Relaxed structures from a DFT study of an adatom of Ti on free-standing monolayer 2H-WSe2

They can include metastable forms and reference structures, such as a clean host or a free molecule. Learned potentials proposed many of the starting structures, and made any amorphous part.

A slab (Se72TiW36, charge -2, net moment 4 μB), relaxed in r2SCAN+rVV10:
109
Lattice="19.7951 0 0 -9.8975 17.143 0 0 0 19" pbc="T T F"
Se 6.588 1.902 7.029
Se 9.889 1.9 7.018
Se 13.186 1.903 7.021
Se 16.473 1.915 7.023
Se 4.934 4.744 7.029
Se -1.646 4.756 7.018
Se 8.24 4.761 7.021
Se 11.54 4.762 7.011
Se 14.836 4.763 7.021
Se -3.301 7.615 7.019
Se 0.002 7.605 7.027
Se 3.296 7.615 7.022
Se 6.593 7.616 7.022
Se 9.891 7.624 7.015
Se 13.191 7.624 7.012
Se -4.949 10.481 7.016
Se -1.648 10.477 7.019
Se 1.653 10.473 7.017
Se 4.953 10.482 7.024
Se 8.252 10.487 7.03
Se 11.542 10.482 7.019
Se -6.612 13.347 7.049
Se -3.309 13.342 7.022
Se 0 13.332 7.02
Se 3.31 13.337 7.029
Se 9.91 13.347 7.042
Se 6.619 13.355 7.039
Se -8.247 16.154 6.952
Se -1.646 16.181 7.008
Se 1.652 16.188 7.02
Se 4.954 16.19 7.019
Se -0.03 1.865 7.101
Se 3.288 1.881 7.05
Se 1.647 4.723 7.05
Se -4.988 16.216 7.079
Se 8.319 16.254 7.153
W 6.642 0.002 8.691
W 16.422 0.054 8.709
W 1.646 2.826 8.728
W 4.953 2.85 8.704
W 8.244 2.854 8.684
W 11.535 2.86 8.68
W 14.828 2.86 8.689
W 18.065 2.886 8.707
W -3.294 5.71 8.683
W -0.007 5.703 8.699
W 3.303 5.717 8.694
W 6.585 5.709 8.686
W 9.899 5.719 8.679
W 13.181 5.722 8.677
W -1.651 8.571 8.681
W 1.65 8.572 8.685
W 4.946 8.573 8.685
W 8.245 8.571 8.684
W 11.542 8.571 8.68
W 14.84 8.573 8.677
W -3.299 11.432 8.682
W 0.007 11.426 8.682
W 3.296 11.427 8.686
W 6.599 11.437 8.692
W 9.907 11.43 8.698
W 13.196 11.414 8.687
W -8.26 14.33 8.722
W -4.946 14.279 8.703
W -1.651 14.286 8.684
W 1.649 14.283 8.684
W 4.955 14.297 8.699
W 8.276 14.259 8.716
W -6.732 17.104 8.733
W -0.004 17.131 8.681
W 3.301 17.135 8.687
W -9.663 17.109 8.782
Se 9.894 1.901 10.344
Se 13.175 1.908 10.349
Se 8.248 4.763 10.344
Se 11.54 4.764 10.344
Se 14.828 4.773 10.345
Se -3.305 7.62 10.34
Se -0.002 7.62 10.348
Se 6.595 7.617 10.347
Se 9.895 7.62 10.345
Se 13.192 7.622 10.343
Se -4.944 10.471 10.347
Se -1.648 10.476 10.343
Se 0 13.33 10.346
Se 3.299 13.332 10.35
Se -4.944 16.207 10.339
Se 1.646 16.188 10.347
Se 3.305 1.896 10.401
Se 6.606 1.902 10.356
Se 16.452 1.929 10.387
Se -0.042 1.979 10.425
Se -1.662 4.782 10.376
Se 1.654 4.76 10.363
Se 4.944 4.758 10.361
Se 3.297 7.625 10.354
Se 1.649 10.475 10.351
Se 4.947 10.477 10.351
Se 8.248 10.474 10.352
Se 11.549 10.466 10.356
Se -6.588 13.312 10.358
Se -3.294 13.33 10.356
Se 6.6 13.333 10.367
Se 9.904 13.321 10.393
Se -1.635 16.18 10.362
Se 4.926 16.189 10.38
Se 8.235 16.217 10.356
Se -8.126 16.075 10.618
Ti 0.025 0.031 12.048

A slab (Se72TiW36, charge -2, net moment 2 μB), relaxed in r2SCAN+rVV10:
109
Lattice="19.7951 0 0 -9.8975 17.143 0 0 0 19" pbc="T T F"
Se 0.002 1.886 7.04
Se 3.304 1.906 6.959
Se 6.597 1.909 6.977
Se 9.9 1.904 6.952
Se 13.203 1.909 6.977
Se 16.495 1.906 6.959
Se -1.643 4.75 6.99
Se 1.648 4.751 6.989
Se 4.953 4.757 6.976
Se 8.248 4.761 6.966
Se 11.551 4.761 6.966
Se 14.847 4.757 6.975
Se -3.296 7.62 6.97
Se 0.002 7.615 6.958
Se 3.301 7.62 6.971
Se 6.6 7.619 6.952
Se 9.9 7.622 6.967
Se 13.199 7.62 6.952
Se -4.946 10.478 6.97
Se -1.65 10.476 6.969
Se 1.654 10.475 6.969
Se 4.951 10.478 6.969
Se 8.255 10.478 6.976
Se 11.544 10.478 6.975
Se -6.605 13.344 6.992
Se -3.301 13.336 6.958
Se 0.002 13.337 6.97
Se 3.305 13.336 6.958
Se 6.61 13.344 6.992
Se 9.899 13.331 6.96
Se -8.263 16.202 7.037
Se -4.959 16.194 6.99
Se -1.648 16.19 6.97
Se 1.652 16.19 6.97
Se 4.965 16.194 6.991
Se 8.268 16.202 7.036
W 6.606 0.001 8.634
W 9.9 0.016 8.627
W 13.193 0.001 8.634
W 4.932 2.848 8.64
W 14.867 2.849 8.64
W 8.268 2.852 8.627
W 11.531 2.852 8.627
W -3.302 5.718 8.634
W 0.003 5.735 8.643
W 3.305 5.718 8.634
W 6.604 5.731 8.627
W 9.899 5.714 8.624
W 13.196 5.731 8.627
W -1.633 8.566 8.629
W 1.637 8.565 8.629
W 4.966 8.565 8.627
W 8.236 8.561 8.627
W 11.563 8.562 8.627
W 14.834 8.564 8.627
W -6.595 11.422 8.634
W -3.296 11.444 8.629
W 0.002 11.428 8.627
W 3.301 11.444 8.629
W 6.599 11.422 8.634
W 9.9 11.448 8.64
W -4.927 14.277 8.643
W -1.662 14.278 8.629
W 1.666 14.279 8.629
W 4.932 14.276 8.643
W 3.314 0.052 8.658
W 16.488 0.052 8.658
W 1.706 2.844 8.658
W 18.093 2.842 8.657
W 8.291 14.253 8.658
W 11.508 14.251 8.658
W -9.896 17.141 8.724
Se 6.61 1.911 10.29
Se 9.9 1.905 10.302
Se 13.19 1.911 10.29
Se 0.003 1.975 10.344
Se -1.654 4.777 10.299
Se 1.659 4.777 10.3
Se 4.961 4.767 10.291
Se 8.251 4.763 10.285
Se 11.548 4.763 10.285
Se 14.839 4.768 10.292
Se -3.299 7.626 10.288
Se 0.002 7.628 10.308
Se 3.304 7.626 10.288
Se 6.6 7.619 10.301
Se 9.9 7.619 10.284
Se 13.199 7.619 10.301
Se -4.942 10.472 10.289
Se -1.648 10.476 10.287
Se 1.653 10.476 10.286
Se 4.946 10.472 10.289
Se 8.251 10.466 10.291
Se 11.549 10.466 10.291
Se -6.587 13.321 10.298
Se -3.289 13.329 10.308
Se 0.002 13.335 10.286
Se 3.293 13.329 10.309
Se 6.592 13.321 10.298
Se -8.186 16.157 10.347
Se -4.93 16.19 10.3
Se -1.641 16.189 10.288
Se 1.645 16.189 10.289
Se 4.935 16.19 10.3
Se 8.19 16.157 10.35
Se 3.322 1.917 10.352
Se 16.477 1.917 10.353
Se 9.899 13.31 10.352
Ti 0.005 0.006 12.048

A slab (Se72TiW36, charge -2, net moment 4 μB), relaxed in r2SCAN+rVV10:
109
Lattice="19.7951 0 0 -9.8975 17.143 0 0 0 19" pbc="T T F"
Se 9.893 1.892 7.15
Se 4.946 4.761 7.147
Se 8.248 4.761 7.128
Se 11.551 4.761 7.147
Se 6.596 7.627 7.131
Se 9.901 7.627 7.131
Se 8.249 10.488 7.14
Se 8.252 16.17 7.144
Se 3.31 1.895 7.179
Se 6.603 1.891 7.15
Se 13.184 1.896 7.176
Se 1.634 4.763 7.171
Se 14.863 4.766 7.168
Se -3.286 7.593 7.194
Se -0.011 7.592 7.193
Se 3.29 7.621 7.155
Se 13.206 7.622 7.155
Se -4.945 10.479 7.169
Se -1.649 10.469 7.174
Se 1.647 10.479 7.169
Se 4.944 10.49 7.151
Se 11.554 10.49 7.151
Se -3.305 13.333 7.176
Se 0.006 13.333 7.176
Se -6.614 13.359 7.183
Se 3.317 13.359 7.182
Se 6.607 13.358 7.198
Se 9.891 13.357 7.199
Se -4.96 16.185 7.171
Se -1.649 16.181 7.165
Se 1.661 16.184 7.17
Se -0.007 1.868 7.327
Se 16.502 1.867 7.336
Se -1.649 4.671 7.286
Se -8.33 16.253 7.313
Se 5.034 16.255 7.314
W 4.971 2.856 8.818
W 8.248 2.864 8.803
W 11.526 2.855 8.817
W 3.296 5.717 8.821
W 6.609 5.723 8.795
W 9.888 5.723 8.794
W 13.203 5.718 8.82
W -4.947 8.573 8.831
W -1.648 8.575 8.849
W 1.65 8.572 8.831
W 4.953 8.577 8.805
W 8.249 8.573 8.795
W 11.544 8.577 8.804
W -6.599 11.436 8.83
W -3.295 11.427 8.836
W -0.003 11.427 8.836
W 3.301 11.436 8.829
W 6.603 11.411 8.821
W 9.896 11.411 8.821
W -4.95 14.29 8.846
W -1.649 14.282 8.834
W 1.651 14.29 8.845
W -3.3 17.13 8.828
W 0.001 17.131 8.828
W 3.356 0.022 8.873
W 13.138 0.026 8.871
W 1.742 2.909 8.858
W 14.744 2.916 8.857
W 0.024 5.705 8.879
W 16.472 5.704 8.879
W 4.954 14.271 8.873
W 8.248 14.321 8.873
W 11.545 14.271 8.874
W 18.15 2.793 9.007
W 6.824 17.084 8.995
W 9.681 17.091 8.994
Se 3.373 1.923 10.522
Se 6.62 1.91 10.479
Se 9.877 1.91 10.479
Se 13.122 1.923 10.523
Se 1.695 4.799 10.538
Se 4.974 4.774 10.469
Se 8.249 4.771 10.462
Se 11.524 4.775 10.468
Se 14.802 4.801 10.539
Se -3.306 7.632 10.513
Se 0.008 7.632 10.514
Se 3.316 7.626 10.478
Se 6.605 7.621 10.461
Se 9.892 7.62 10.461
Se 13.181 7.626 10.478
Se -4.952 10.476 10.493
Se -1.649 10.482 10.506
Se 1.655 10.476 10.493
Se 4.95 10.466 10.482
Se 8.249 10.457 10.478
Se 11.548 10.466 10.482
Se -6.59 13.325 10.517
Se -3.296 13.329 10.501
Se -0.002 13.329 10.5
Se 3.293 13.326 10.516
Se 6.59 13.284 10.517
Se 9.907 13.284 10.516
Se -8.247 16.202 10.525
Se -4.92 16.181 10.527
Se -1.649 16.19 10.493
Se 1.622 16.181 10.526
Se 4.949 16.204 10.523
Se -1.65 4.782 10.57
Se 0.193 1.973 10.671
Se 16.304 1.968 10.656
Se 8.253 15.949 10.881
Ti 18.143 1.01 11.872

A slab (Se72TiW36, charge -2, net moment 6 μB), relaxed in r2SCAN+rVV10:
109
Lattice="19.7951 0 0 -9.8975 17.143 0 0 0 19" pbc="T T F"
Se 3.298 1.903 7.031
Se 6.593 1.905 7.027
Se 9.898 1.904 7.019
Se 13.202 1.905 7.027
Se 16.499 1.904 7.031
Se -1.648 4.748 7.039
Se 1.649 4.748 7.04
Se 4.946 4.757 7.027
Se 8.246 4.761 7.019
Se 11.55 4.761 7.019
Se 14.849 4.758 7.027
Se -3.296 7.618 7.024
Se 0.001 7.611 7.029
Se 3.297 7.617 7.024
Se 6.598 7.619 7.019
Se 9.898 7.621 7.019
Se 13.198 7.619 7.019
Se -4.948 10.479 7.025
Se -1.65 10.476 7.024
Se 1.651 10.476 7.024
Se 4.95 10.479 7.025
Se 8.251 10.48 7.027
Se 11.545 10.481 7.027
Se -6.609 13.341 7.039
Se -3.305 13.337 7.029
Se 0 13.334 7.024
Se 3.306 13.337 7.029
Se 6.61 13.341 7.039
Se 9.898 13.336 7.031
Se -4.96 16.197 7.04
Se -1.652 16.189 7.024
Se 1.653 16.189 7.025
Se 4.961 16.196 7.039
Se 0 1.886 7.082
Se -8.264 16.2 7.083
Se 8.265 16.2 7.083
W 3.307 0.025 8.711
W 6.603 0.001 8.69
W 9.898 0.002 8.684
W 13.194 0.001 8.69
W 16.488 0.024 8.71
W 1.675 2.851 8.711
W 4.945 2.855 8.695
W 8.251 2.857 8.683
W 11.544 2.857 8.683
W 14.85 2.855 8.695
W 18.121 2.852 8.71
W -3.301 5.717 8.69
W 0 5.712 8.699
W 3.302 5.717 8.69
W 6.6 5.717 8.683
W 9.898 5.714 8.68
W 13.195 5.717 8.683
W -4.95 8.57 8.684
W -1.646 8.571 8.687
W 1.647 8.572 8.687
W 4.951 8.57 8.684
W 8.247 8.568 8.683
W 11.549 8.568 8.683
W -6.596 11.426 8.69
W -3.297 11.431 8.687
W 0.001 11.429 8.686
W 3.298 11.431 8.687
W 6.598 11.426 8.69
W 9.898 11.433 8.695
W -4.95 14.286 8.699
W -1.65 14.283 8.687
W 1.651 14.283 8.687
W 4.951 14.286 8.699
W 8.265 14.266 8.711
W 11.531 14.267 8.711
W 0.002 0.001 8.762
Se 9.898 1.906 10.346
Se 8.249 4.762 10.344
Se 11.546 4.762 10.344
Se -3.299 7.623 10.35
Se 3.3 7.623 10.35
Se 6.6 7.618 10.346
Se 9.898 7.618 10.344
Se 13.196 7.618 10.346
Se -4.945 10.473 10.349
Se -1.649 10.476 10.35
Se 1.65 10.476 10.35
Se 4.946 10.473 10.349
Se 0 13.333 10.35
Se -1.645 16.189 10.35
Se 1.646 16.189 10.349
Se 3.311 1.911 10.391
Se 6.605 1.908 10.351
Se 13.191 1.908 10.351
Se 16.485 1.911 10.39
Se -1.659 4.772 10.362
Se 1.66 4.771 10.362
Se 4.955 4.766 10.351
Se 14.841 4.766 10.351
Se 0.001 7.621 10.354
Se 8.248 10.469 10.351
Se 11.548 10.469 10.351
Se -6.594 13.32 10.362
Se -3.296 13.332 10.354
Se 3.297 13.332 10.354
Se 6.595 13.32 10.363
Se 9.898 13.32 10.39
Se -4.935 16.194 10.362
Se 4.936 16.194 10.362
Se 0 1.984 10.455
Se -8.179 16.15 10.455
Se 8.181 16.152 10.451
Ti 0.001 -0.001 11.981

A slab (Se72TiW36, charge -2, net moment 4 μB), relaxed in HSE06:
109
Lattice="19.7233 0 0 -9.8616 17.0809 0 0 0 19" pbc="T T F"
Se 3.297 1.952 6.941
Se 6.567 1.907 7.002
Se 9.86 1.899 6.988
Se 13.157 1.9 7.002
Se 16.449 1.891 7.005
Se -1.636 4.729 7.018
Se 1.639 4.729 7.029
Se 8.216 4.748 6.989
Se 11.505 4.744 6.99
Se 14.795 4.738 7.002
Se 4.931 4.751 7.004
Se -3.285 7.589 6.996
Se 0 7.592 6.989
Se 3.283 7.595 6.992
Se 6.57 7.595 6.984
Se 9.858 7.591 6.989
Se 13.148 7.592 6.988
Se -4.934 10.44 6.996
Se -1.646 10.438 6.994
Se 1.642 10.44 6.992
Se 4.925 10.44 6.992
Se 8.214 10.435 7.004
Se 11.494 10.438 7.003
Se -6.587 13.297 7.035
Se -3.278 13.281 6.979
Se -0.001 13.288 6.993
Se 3.289 13.287 6.99
Se 6.584 13.295 7.025
Se 9.822 13.256 6.952
Se -4.955 16.136 7.04
Se -1.649 16.135 6.995
Se 1.646 16.132 6.995
Se 4.947 16.134 7.016
Se 0.011 1.86 7.062
Se -8.196 16.12 7.113
Se 8.256 16.141 7.061
W 9.861 5.694 8.648
W 6.584 0.009 8.659
W 9.862 0.005 8.65
W 13.145 0.001 8.658
W 16.434 0.025 8.686
W 3.328 0.179 8.688
W 1.709 2.816 8.686
W 11.498 2.849 8.651
W 14.807 2.839 8.665
W 18.058 2.836 8.687
W 4.907 2.853 8.667
W 8.224 2.854 8.651
W -3.289 5.696 8.659
W -0.007 5.715 8.669
W 3.293 5.71 8.658
W 6.58 5.709 8.651
W 13.143 5.699 8.651
W -1.635 8.54 8.653
W 1.637 8.543 8.653
W 4.931 8.54 8.651
W 8.208 8.528 8.652
W 11.503 8.53 8.652
W 14.789 8.536 8.651
W -3.282 11.397 8.654
W -0.001 11.388 8.651
W 3.282 11.393 8.653
W 6.563 11.375 8.658
W 9.845 11.404 8.667
W 13.147 11.373 8.66
W 11.39 14.111 8.689
W -4.885 14.202 8.671
W -1.649 14.227 8.654
W 1.648 14.229 8.653
W 4.914 14.23 8.668
W 8.264 14.195 8.686
W -9.86 17.078 8.76
Se 6.582 1.909 10.316
Se 9.86 1.899 10.313
Se 13.142 1.902 10.313
Se 8.219 4.75 10.31
Se 11.502 4.746 10.309
Se 14.786 4.749 10.314
Se -1.648 4.761 10.325
Se 1.65 4.758 10.313
Se 4.94 4.763 10.313
Se -3.287 7.597 10.312
Se 0 7.607 10.325
Se 3.286 7.602 10.315
Se 6.57 7.594 10.318
Se 9.858 7.587 10.311
Se 13.148 7.592 10.314
Se -4.929 10.433 10.313
Se -1.643 10.439 10.311
Se 1.64 10.441 10.311
Se 4.92 10.435 10.314
Se 8.208 10.421 10.313
Se 11.499 10.424 10.316
Se -6.566 13.269 10.311
Se -3.263 13.272 10.339
Se 0 13.286 10.31
Se 3.276 13.28 10.324
Se 6.563 13.271 10.317
Se -8.107 16.068 10.329
Se -4.92 16.133 10.306
Se -1.641 16.134 10.313
Se 1.638 16.13 10.311
Se 4.914 16.129 10.325
Se 16.429 1.902 10.361
Se 0.003 1.955 10.382
Se 3.318 1.966 10.429
Se 9.819 13.231 10.418
Se 8.169 16.1 10.379
Ti -9.8 17.041 12.059

A slab (Se72TiW36), relaxed in r2SCAN+rVV10:
109
Lattice="19.7951 0 0 -9.8975 17.143 0 0 0 19" pbc="T T F"
Se 8.249 16.215 6.731
Se 0.001 1.912 6.828
Se 3.305 1.909 6.843
Se 13.192 1.909 6.843
Se 16.496 1.912 6.829
Se 4.956 10.488 6.846
Se 8.248 10.49 6.845
Se 11.541 10.488 6.845
Se -6.596 13.326 6.838
Se -3.296 13.327 6.848
Se -0.002 13.327 6.848
Se 3.298 13.326 6.838
Se 6.643 13.37 6.847
Se 9.854 13.37 6.847
Se -8.213 16.173 6.789
Se -4.939 16.189 6.846
Se 1.641 16.189 6.846
Se 4.914 16.173 6.789
Se 6.602 1.906 6.854
Se 9.895 1.906 6.854
Se -1.649 4.753 6.852
Se 1.658 4.752 6.857
Se 4.953 4.766 6.856
Se 8.248 4.768 6.857
Se 11.544 4.766 6.856
Se 14.839 4.752 6.858
Se -3.301 7.608 6.859
Se 0.002 7.608 6.859
Se 3.305 7.621 6.857
Se 6.601 7.627 6.856
Se 9.896 7.627 6.856
Se 13.192 7.621 6.857
Se -4.948 10.47 6.852
Se -1.649 10.466 6.853
Se 1.65 10.47 6.852
Se -1.649 16.189 6.852
W 6.598 17.081 8.418
W 9.899 17.082 8.418
W 6.599 -0.002 8.517
W 9.898 -0.002 8.517
W 1.662 2.838 8.51
W 14.835 2.838 8.51
W 18.146 2.845 8.5
W 4.951 2.856 8.517
W 8.248 2.861 8.52
W 11.545 2.856 8.518
W 0 5.698 8.522
W 3.303 5.715 8.522
W 6.6 5.721 8.522
W 9.896 5.721 8.522
W 13.194 5.715 8.522
W 16.497 5.697 8.522
W -1.649 8.562 8.521
W 1.652 8.567 8.52
W 4.954 8.585 8.518
W 8.248 8.588 8.517
W 11.543 8.585 8.518
W 14.844 8.567 8.52
W -3.299 11.424 8.515
W 0.001 11.424 8.516
W 3.304 11.431 8.51
W 13.193 11.431 8.51
W 6.607 11.454 8.503
W 9.89 11.453 8.503
W -8.255 14.303 8.488
W -4.95 14.282 8.507
W -1.649 14.281 8.514
W 1.652 14.282 8.507
W 4.957 14.303 8.488
W 8.248 14.439 8.505
W -6.607 17.138 8.497
W 3.309 17.138 8.497
Se -0.002 1.874 10.187
Se 3.308 1.888 10.176
Se 6.6 1.903 10.183
Se 9.897 1.903 10.183
Se 13.189 1.888 10.176
Se 16.499 1.873 10.187
Se -1.649 4.74 10.183
Se 1.655 4.747 10.18
Se 14.842 4.747 10.18
Se 4.952 4.762 10.185
Se 8.248 4.767 10.187
Se 11.544 4.762 10.185
Se -3.301 7.609 10.184
Se 0.003 7.609 10.184
Se 3.307 7.625 10.184
Se 6.602 7.633 10.183
Se 9.895 7.633 10.183
Se 13.19 7.625 10.184
Se -4.954 10.478 10.179
Se -1.649 10.472 10.182
Se 1.655 10.478 10.179
Se 4.962 10.502 10.177
Se 8.249 10.508 10.175
Se 11.535 10.502 10.177
Se -6.614 13.341 10.165
Se -3.303 13.331 10.177
Se 0.005 13.331 10.177
Se 3.316 13.341 10.165
Se 6.629 13.403 10.151
Se 9.868 13.402 10.15
Se -8.294 16.179 10.154
Se -4.963 16.186 10.172
Se -1.649 16.186 10.181
Se 1.665 16.186 10.172
Se 4.996 16.179 10.154
Ti 8.249 17.039 10.552
Se 8.253 15.593 12.269

A slab (Se72TiW36), relaxed in HSE06:
109
Lattice="19.7233 0 0 -9.8616 17.0809 0 0 0 19" pbc="T T F"
Se 8.219 16.154 6.733
Se 0.002 1.903 6.816
Se 3.293 1.902 6.828
Se 6.578 1.899 6.837
Se 9.859 1.899 6.837
Se 13.144 1.902 6.829
Se 16.435 1.902 6.817
Se -1.643 4.732 6.839
Se 1.651 4.733 6.844
Se 4.935 4.749 6.84
Se 11.502 4.749 6.84
Se 14.786 4.732 6.843
Se 8.219 4.751 6.84
Se -3.289 7.579 6.843
Se 0.002 7.579 6.843
Se 3.293 7.593 6.841
Se 6.577 7.6 6.84
Se 9.86 7.6 6.84
Se 13.144 7.593 6.841
Se -4.931 10.431 6.836
Se -1.643 10.427 6.836
Se 1.645 10.431 6.835
Se 4.94 10.45 6.831
Se 11.497 10.45 6.831
Se 8.219 10.452 6.831
Se -6.573 13.278 6.822
Se -3.285 13.278 6.83
Se -0.002 13.277 6.83
Se 3.286 13.278 6.822
Se 6.621 13.323 6.835
Se 9.816 13.323 6.836
Se -8.185 16.115 6.778
Se -4.921 16.13 6.829
Se -1.643 16.13 6.834
Se 1.635 16.13 6.829
Se 4.899 16.115 6.778
W 6.569 17.021 8.409
W 9.869 17.025 8.41
W 1.657 2.826 8.494
W 4.934 2.846 8.498
W 11.503 2.846 8.498
W 14.78 2.826 8.494
W 18.081 2.83 8.485
W 8.219 2.851 8.499
W 0 5.676 8.504
W 3.292 5.694 8.503
W 6.577 5.7 8.502
W 9.861 5.7 8.502
W 13.146 5.693 8.503
W 16.437 5.676 8.504
W -1.643 8.53 8.501
W 1.646 8.535 8.5
W 14.791 8.535 8.501
W 4.936 8.553 8.499
W 8.218 8.556 8.498
W 11.501 8.553 8.499
W -3.287 11.382 8.495
W 0 11.382 8.495
W 3.291 11.389 8.491
W 6.584 11.413 8.487
W 9.853 11.412 8.487
W 13.145 11.389 8.491
W -4.931 14.23 8.487
W -1.643 14.229 8.493
W 1.644 14.23 8.486
W -8.223 14.251 8.471
W 4.936 14.251 8.471
W 8.217 14.379 8.492
W -6.58 17.077 8.479
W -3.286 17.079 8.496
W 0 17.079 8.496
W 3.294 17.076 8.479
Se -6.588 13.292 10.143
Se 3.301 13.292 10.142
Se 6.6 13.353 10.133
Se 9.836 13.353 10.132
Se -8.255 16.12 10.136
Se -4.942 16.127 10.148
Se 1.656 16.127 10.148
Se 4.969 16.119 10.135
Se 0.001 1.869 10.17
Se 3.299 1.881 10.155
Se 6.577 1.895 10.159
Se 9.86 1.895 10.159
Se 13.138 1.88 10.155
Se 16.437 1.869 10.169
Se -1.643 4.723 10.161
Se 1.65 4.731 10.158
Se 4.935 4.745 10.162
Se 8.219 4.749 10.163
Se 11.502 4.744 10.162
Se 14.787 4.73 10.159
Se -3.289 7.581 10.161
Se 0.003 7.582 10.161
Se 3.294 7.597 10.161
Se 6.578 7.605 10.161
Se 9.859 7.604 10.161
Se 13.143 7.597 10.162
Se -4.935 10.439 10.156
Se -1.643 10.433 10.158
Se 1.649 10.44 10.156
Se 4.943 10.463 10.155
Se 8.218 10.467 10.156
Se 11.494 10.463 10.155
Se -3.291 13.282 10.153
Se 0.004 13.282 10.153
Se -1.643 16.127 10.156
Ti 8.218 16.969 10.552
Se 8.221 15.542 12.267

A slab (Se72TiW36, charge +2, net moment 2 μB), relaxed in HSE06:
109
Lattice="19.7233 0 0 -9.8616 17.0809 0 0 0 19" pbc="T T F"
Se 6.573 1.901 7.033
Se 9.861 1.9 7.021
Se 13.15 1.901 7.033
Se -1.648 4.736 7.048
Se 1.648 4.736 7.048
Se 4.933 4.742 7.033
Se 8.219 4.745 7.02
Se 11.504 4.745 7.02
Se 14.79 4.742 7.033
Se -3.289 7.589 7.024
Se 0 7.582 7.03
Se 3.289 7.589 7.024
Se 6.577 7.59 7.021
Se 9.861 7.59 7.02
Se 13.146 7.59 7.021
Se -4.934 10.437 7.024
Se -1.645 10.437 7.021
Se 1.645 10.437 7.021
Se 4.934 10.437 7.024
Se 8.221 10.437 7.033
Se 11.502 10.437 7.033
Se -6.584 13.285 7.048
Se -3.295 13.289 7.03
Se 0 13.287 7.021
Se 3.295 13.289 7.03
Se 6.584 13.285 7.048
Se -4.936 16.14 7.048
Se -1.645 16.135 7.024
Se 1.644 16.135 7.024
Se 4.935 16.14 7.048
Se 0 1.894 7.099
Se 3.29 1.899 7.053
Se 16.433 1.899 7.053
Se 9.862 13.281 7.053
Se -8.221 16.133 7.099
Se 8.221 16.133 7.099
W 3.311 0.021 8.733
W 6.584 0.004 8.698
W 9.861 0.003 8.686
W 13.139 0.004 8.698
W 16.412 0.021 8.733
W 1.674 2.857 8.733
W 4.939 2.851 8.709
W 8.222 2.851 8.688
W 11.501 2.851 8.688
W 14.784 2.851 8.709
W 18.049 2.857 8.733
W 0 5.691 8.706
W 3.295 5.7 8.698
W 6.58 5.695 8.688
W 9.861 5.693 8.684
W 13.143 5.695 8.688
W 16.428 5.7 8.698
W -1.646 8.54 8.687
W 1.646 8.54 8.687
W 4.933 8.539 8.686
W 8.219 8.535 8.688
W 11.504 8.535 8.688
W 14.79 8.539 8.686
W -3.289 11.385 8.687
W 0 11.387 8.682
W 3.288 11.385 8.687
W 6.573 11.377 8.698
W 9.861 11.377 8.709
W 13.15 11.377 8.698
W -4.933 14.235 8.706
W -1.643 14.236 8.687
W 1.642 14.236 8.687
W 4.933 14.235 8.706
W 8.224 14.202 8.733
W 11.499 14.202 8.733
W 0 0 8.761
Se -1.642 10.439 10.347
Se 1.641 10.439 10.347
Se 0 13.282 10.347
Se 3.322 1.918 10.395
Se 6.595 1.903 10.361
Se 9.861 1.899 10.351
Se 13.128 1.903 10.361
Se 16.401 1.918 10.395
Se 0 1.972 10.383
Se 8.223 4.748 10.351
Se 11.5 4.748 10.351
Se -1.66 4.78 10.374
Se 1.659 4.78 10.374
Se 4.945 4.76 10.361
Se 14.778 4.76 10.361
Se -3.292 7.602 10.354
Se 0 7.603 10.354
Se 3.291 7.602 10.354
Se 6.576 7.59 10.351
Se 9.861 7.585 10.351
Se 13.147 7.59 10.351
Se -4.923 10.429 10.354
Se 4.923 10.429 10.354
Se 8.212 10.418 10.361
Se 11.511 10.418 10.361
Se 9.861 13.245 10.395
Se -6.552 13.253 10.374
Se -3.277 13.279 10.354
Se 3.277 13.279 10.354
Se 6.552 13.253 10.374
Se -8.153 16.094 10.383
Se -4.893 16.128 10.374
Se -1.632 16.13 10.354
Se 1.632 16.13 10.354
Se 4.892 16.128 10.374
Se 8.153 16.094 10.383
Ti 0 0 11.98
